Relaxed structures from a DFT study of the reaction SiH2Cl2(g) → SiHCl2* + H* (dissociative adsorption) at the two atoms of one dimer (bare Si and bare Si) on clean Si(001)-2×1, with one Sb atom in the nearest like top site that isn't bonded to the site

They can include metastable forms and reference structures, such as a clean host or a free molecule. Learned potentials proposed many of the starting structures, and made any amorphous part.

A slab (Cl2H34SbSi112, net moment 1 μB), relaxed in r2SCAN+rVV10 with the first 64 atoms held:
149
Lattice="15.3748 0 0 0 15.3748 0 0 0 27.5" pbc="T T F"
H 1.922 0.789 6
H 5.766 0.789 6
H 9.609 0.789 6
H 13.453 0.789 6
H 1.922 3.055 6
H 5.766 3.055 6
H 9.609 3.055 6
H 13.453 3.055 6
H 1.922 4.633 6
H 5.766 4.633 6
H 9.609 4.633 6
H 13.453 4.633 6
H 1.922 6.899 6
H 5.766 6.899 6
H 9.609 6.899 6
H 13.453 6.899 6
H 1.922 8.476 6
H 5.766 8.476 6
H 9.609 8.476 6
H 13.453 8.476 6
H 1.922 10.742 6
H 5.766 10.742 6
H 9.609 10.742 6
H 13.453 10.742 6
H 1.922 12.32 6
H 5.766 12.32 6
H 9.609 12.32 6
H 13.453 12.32 6
H 1.922 14.586 6
H 5.766 14.586 6
H 9.609 14.586 6
H 13.453 14.586 6
Si 1.922 1.922 6.968
Si 5.766 1.922 6.968
Si 9.609 1.922 6.968
Si 13.453 1.922 6.968
Si 1.922 5.766 6.968
Si 5.766 5.766 6.968
Si 9.609 5.766 6.968
Si 13.453 5.766 6.968
Si 1.922 9.609 6.968
Si 5.766 9.609 6.968
Si 9.609 9.609 6.968
Si 13.453 9.609 6.968
Si 1.922 13.453 6.968
Si 5.766 13.453 6.968
Si 9.609 13.453 6.968
Si 13.453 13.453 6.968
Si 0 1.922 8.327
Si 3.844 1.922 8.327
Si 7.687 1.922 8.327
Si 11.531 1.922 8.327
Si 0 5.766 8.327
Si 3.844 5.766 8.327
Si 7.687 5.766 8.327
Si 11.531 5.766 8.327
Si 0 9.609 8.327
Si 3.844 9.609 8.327
Si 7.687 9.609 8.327
Si 11.531 9.609 8.327
Si 0 13.453 8.327
Si 3.844 13.453 8.327
Si 7.687 13.453 8.327
Si 11.531 13.453 8.327
Si 11.585 0 9.692
Si 15.353 -0.001 9.688
Si 3.867 3.843 9.685
Si 7.638 3.845 9.687
Si 11.559 3.844 9.681
Si 15.318 3.842 9.68
Si 3.902 7.689 9.678
Si 7.661 7.686 9.681
Si 11.579 7.686 9.685
Si 15.358 7.688 9.683
Si 3.862 11.532 9.685
Si 7.625 11.531 9.684
Si 11.546 11.533 9.684
Si 15.316 11.534 9.678
Si 3.903 15.372 9.679
Si 7.677 15.373 9.691
Si 1.95 -0.001 10.94
Si 1.898 3.842 10.939
Si 9.6 3.852 10.944
Si 1.951 7.689 10.939
Si 9.62 7.675 10.945
Si 1.893 11.532 10.939
Si 9.581 11.533 10.945
Si 9.636 0.006 10.973
Si 13.475 0 11.149
Si 5.746 3.845 11.141
Si 13.436 3.837 11.137
Si 5.783 7.694 11.136
Si 13.475 7.688 11.13
Si 5.737 11.527 11.144
Si 13.43 11.541 11.13
Si 5.789 15.364 11.133
Si 9.564 9.605 12.245
Si 1.922 1.921 12.268
Si 9.644 1.948 12.278
Si 1.924 5.764 12.262
Si 9.608 5.757 12.273
Si 1.921 9.612 12.266
Si 9.605 13.445 12.294
Si 1.92 13.453 12.267
Si 5.749 1.911 12.532
Si 5.757 5.772 12.543
Si 13.47 5.766 12.532
Si 13.472 9.618 12.522
Si 13.451 1.921 12.557
Si 5.768 9.61 12.556
Si 5.763 13.448 12.554
Si 13.451 13.45 12.559
Si 7.795 1.929 13.741
Si 11.42 9.595 13.718
Si 3.734 1.811 13.805
Si 11.421 1.858 13.809
Si 0.107 2.031 13.803
Si 0.113 5.658 13.794
Si 7.801 5.782 13.759
Si 11.433 5.766 13.754
Si 3.734 5.879 13.802
Si 3.735 9.502 13.803
Si 0.108 9.719 13.799
Si 7.807 9.683 13.796
Si 0.107 13.343 13.806
Si 7.78 13.31 13.828
Si 11.429 13.549 13.832
Si 3.733 13.556 13.804
Si 0.989 0 14.539
Si 2.854 3.846 14.534
Si 0.984 7.689 14.535
Si 2.845 11.527 14.538
Si 8.705 15.312 14.53
Si 10.486 11.552 14.574
Si 10.768 7.695 14.94
Si 10.889 3.835 14.956
Si 8.363 7.721 14.966
Si 10.916 0.014 15.233
Si 0.63 3.848 15.26
Si 3.21 7.69 15.268
Si 0.621 11.527 15.267
Si 8.26 11.495 15.278
Si 3.214 15.372 15.264
Sb 8.283 3.842 15.45
H 7.873 7.688 16.377
Cl 13.76 7.569 16.912
Si 11.724 7.9 17.05
Cl 11.424 9.823 17.726
H 11.226 6.989 18.102

A slab (Cl2H34SbSi112, net moment 1 μB), relaxed in r2SCAN+rVV10 with the first 64 atoms held:
149
Lattice="15.3748 0 0 0 15.3748 0 0 0 27.5" pbc="T T F"
H 1.922 0.789 6
H 5.766 0.789 6
H 9.609 0.789 6
H 13.453 0.789 6
H 1.922 3.055 6
H 5.766 3.055 6
H 9.609 3.055 6
H 13.453 3.055 6
H 1.922 4.633 6
H 5.766 4.633 6
H 9.609 4.633 6
H 13.453 4.633 6
H 1.922 6.899 6
H 5.766 6.899 6
H 9.609 6.899 6
H 13.453 6.899 6
H 1.922 8.476 6
H 5.766 8.476 6
H 9.609 8.476 6
H 13.453 8.476 6
H 1.922 10.742 6
H 5.766 10.742 6
H 9.609 10.742 6
H 13.453 10.742 6
H 1.922 12.32 6
H 5.766 12.32 6
H 9.609 12.32 6
H 13.453 12.32 6
H 1.922 14.586 6
H 5.766 14.586 6
H 9.609 14.586 6
H 13.453 14.586 6
Si 1.922 1.922 6.968
Si 5.766 1.922 6.968
Si 9.609 1.922 6.968
Si 13.453 1.922 6.968
Si 1.922 5.766 6.968
Si 5.766 5.766 6.968
Si 9.609 5.766 6.968
Si 13.453 5.766 6.968
Si 1.922 9.609 6.968
Si 5.766 9.609 6.968
Si 9.609 9.609 6.968
Si 13.453 9.609 6.968
Si 1.922 13.453 6.968
Si 5.766 13.453 6.968
Si 9.609 13.453 6.968
Si 13.453 13.453 6.968
Si 0 1.922 8.327
Si 3.844 1.922 8.327
Si 7.687 1.922 8.327
Si 11.531 1.922 8.327
Si 0 5.766 8.327
Si 3.844 5.766 8.327
Si 7.687 5.766 8.327
Si 11.531 5.766 8.327
Si 0 9.609 8.327
Si 3.844 9.609 8.327
Si 7.687 9.609 8.327
Si 11.531 9.609 8.327
Si 0 13.453 8.327
Si 3.844 13.453 8.327
Si 7.687 13.453 8.327
Si 11.531 13.453 8.327
Si 7.677 -0.001 9.691
Si 11.585 0 9.692
Si 15.353 -0.001 9.688
Si 3.867 3.843 9.685
Si 7.637 3.845 9.687
Si 11.559 3.844 9.681
Si 15.318 3.842 9.679
Si 3.902 7.689 9.678
Si 7.66 7.686 9.68
Si 11.58 7.685 9.685
Si 15.358 7.688 9.683
Si 3.862 11.531 9.685
Si 7.625 11.531 9.684
Si 11.546 11.533 9.684
Si 15.316 11.534 9.678
Si 3.903 15.372 9.679
Si 1.95 -0.001 10.94
Si 1.897 3.841 10.939
Si 9.6 3.852 10.944
Si 1.951 7.688 10.939
Si 9.619 7.675 10.945
Si 1.893 11.532 10.94
Si 9.58 11.533 10.945
Si 9.637 0.006 10.972
Si 13.475 0 11.148
Si 5.746 3.845 11.141
Si 13.435 3.838 11.137
Si 5.783 7.694 11.136
Si 13.475 7.688 11.13
Si 5.737 11.527 11.145
Si 13.43 11.542 11.129
Si 5.79 15.363 11.133
Si 9.564 9.604 12.244
Si 1.922 1.92 12.267
Si 9.643 1.948 12.278
Si 1.924 5.763 12.262
Si 9.607 5.757 12.272
Si 1.921 9.611 12.267
Si 9.605 13.446 12.294
Si 1.92 13.453 12.267
Si 5.749 1.911 12.533
Si 5.756 5.772 12.544
Si 13.47 5.767 12.532
Si 13.472 9.618 12.522
Si 13.452 1.921 12.557
Si 5.768 9.609 12.557
Si 5.764 13.448 12.555
Si 13.452 13.45 12.558
Si 7.794 1.929 13.742
Si 11.42 9.595 13.716
Si 3.734 1.811 13.804
Si 11.421 1.858 13.809
Si 0.107 2.031 13.804
Si 0.113 5.658 13.793
Si 7.801 5.782 13.76
Si 11.432 5.768 13.754
Si 3.733 5.879 13.802
Si 3.735 9.501 13.803
Si 0.107 9.719 13.8
Si 7.807 9.683 13.794
Si 0.108 13.344 13.806
Si 7.781 13.31 13.829
Si 3.733 13.557 13.804
Si 11.429 13.55 13.832
Si 0.991 0.001 14.538
Si 2.854 3.846 14.533
Si 0.983 7.689 14.536
Si 2.846 11.527 14.538
Si 8.705 15.313 14.531
Si 10.488 11.553 14.574
Si 10.768 7.696 14.941
Si 10.891 3.835 14.955
Si 8.363 7.722 14.967
Si 10.916 0.015 15.233
Si 0.63 3.849 15.26
Si 3.21 7.69 15.269
Si 0.622 11.528 15.267
Si 8.263 11.494 15.276
Si 3.214 15.372 15.264
Sb 8.283 3.842 15.451
H 7.872 7.69 16.377
Cl 13.756 7.454 16.905
Si 11.74 7.892 17.046
Cl 11.541 9.837 17.692
H 11.203 7.025 18.115

A slab (Cl2H34SbSi112, net moment 1 μB), relaxed in r2SCAN+rVV10 with the first 64 atoms held:
149
Lattice="15.3748 0 0 0 15.3748 0 0 0 27.5" pbc="T T F"
H 1.922 0.789 6
H 5.766 0.789 6
H 9.609 0.789 6
H 13.453 0.789 6
H 1.922 3.055 6
H 5.766 3.055 6
H 9.609 3.055 6
H 13.453 3.055 6
H 1.922 4.633 6
H 5.766 4.633 6
H 9.609 4.633 6
H 13.453 4.633 6
H 1.922 6.899 6
H 5.766 6.899 6
H 9.609 6.899 6
H 13.453 6.899 6
H 1.922 8.476 6
H 5.766 8.476 6
H 9.609 8.476 6
H 13.453 8.476 6
H 1.922 10.742 6
H 5.766 10.742 6
H 9.609 10.742 6
H 13.453 10.742 6
H 1.922 12.32 6
H 5.766 12.32 6
H 9.609 12.32 6
H 13.453 12.32 6
H 1.922 14.586 6
H 5.766 14.586 6
H 9.609 14.586 6
H 13.453 14.586 6
Si 1.922 1.922 6.968
Si 5.766 1.922 6.968
Si 9.609 1.922 6.968
Si 13.453 1.922 6.968
Si 1.922 5.766 6.968
Si 5.766 5.766 6.968
Si 9.609 5.766 6.968
Si 13.453 5.766 6.968
Si 1.922 9.609 6.968
Si 5.766 9.609 6.968
Si 9.609 9.609 6.968
Si 13.453 9.609 6.968
Si 1.922 13.453 6.968
Si 5.766 13.453 6.968
Si 9.609 13.453 6.968
Si 13.453 13.453 6.968
Si 0 1.922 8.327
Si 3.844 1.922 8.327
Si 7.687 1.922 8.327
Si 11.531 1.922 8.327
Si 0 5.766 8.327
Si 3.844 5.766 8.327
Si 7.687 5.766 8.327
Si 11.531 5.766 8.327
Si 0 9.609 8.327
Si 3.844 9.609 8.327
Si 7.687 9.609 8.327
Si 11.531 9.609 8.327
Si 0 13.453 8.327
Si 3.844 13.453 8.327
Si 7.687 13.453 8.327
Si 11.531 13.453 8.327
Si 7.675 -0.001 9.689
Si 11.585 0.001 9.691
Si 15.354 -0.001 9.687
Si 3.865 3.843 9.685
Si 7.635 3.845 9.686
Si 11.558 3.844 9.681
Si 15.317 3.842 9.68
Si 3.903 7.689 9.678
Si 7.662 7.687 9.682
Si 11.581 7.686 9.685
Si 15.358 7.688 9.683
Si 3.862 11.531 9.685
Si 7.626 11.53 9.685
Si 11.547 11.533 9.684
Si 15.316 11.533 9.678
Si 3.903 15.372 9.679
Si 1.896 3.84 10.939
Si 9.598 3.851 10.942
Si 1.952 7.688 10.94
Si 9.622 7.676 10.947
Si 1.893 11.53 10.94
Si 9.582 11.531 10.948
Si 1.95 15.373 10.94
Si 9.634 0.009 10.967
Si 13.476 0.001 11.146
Si 5.744 3.845 11.14
Si 13.435 3.839 11.136
Si 5.784 7.693 11.136
Si 13.475 7.688 11.131
Si 5.737 11.528 11.144
Si 13.43 11.541 11.131
Si 5.789 15.365 11.133
Si 1.922 1.919 12.268
Si 9.642 1.948 12.277
Si 1.922 5.763 12.263
Si 9.604 5.755 12.271
Si 1.923 9.61 12.268
Si 9.572 9.603 12.254
Si 1.92 13.451 12.267
Si 9.603 13.45 12.287
Si 5.749 1.912 12.533
Si 5.755 5.77 12.543
Si 13.468 5.767 12.533
Si 13.473 9.617 12.526
Si 13.451 1.922 12.555
Si 5.768 9.61 12.555
Si 5.762 13.449 12.554
Si 13.453 13.451 12.555
Si 7.794 1.935 13.744
Si 11.429 9.594 13.738
Si 3.734 1.812 13.806
Si 11.42 1.86 13.804
Si 0.106 2.031 13.803
Si 0.111 5.658 13.795
Si 7.798 5.778 13.76
Si 11.427 5.769 13.751
Si 3.732 5.878 13.803
Si 3.737 9.501 13.805
Si 0.111 9.719 13.802
Si 7.806 9.677 13.794
Si 0.108 13.343 13.806
Si 7.781 13.32 13.824
Si 3.733 13.557 13.805
Si 11.428 13.561 13.821
Si 0.989 0.001 14.538
Si 2.852 3.846 14.535
Si 0.985 7.687 14.538
Si 2.847 11.527 14.539
Si 8.707 15.321 14.531
Si 10.485 11.565 14.55
Si 10.759 7.692 14.949
Si 10.891 3.835 14.953
Si 8.356 7.717 14.968
Si 10.919 0.018 15.234
Si 0.627 3.848 15.259
Si 3.212 7.689 15.27
Si 0.623 11.529 15.27
Si 8.27 11.498 15.258
Si 3.213 15.372 15.265
Sb 8.285 3.844 15.456
H 7.861 7.686 16.376
Cl 13.715 7.309 16.915
Si 11.684 7.662 17.08
H 11.535 8.902 17.872
Cl 10.845 6.128 18.16
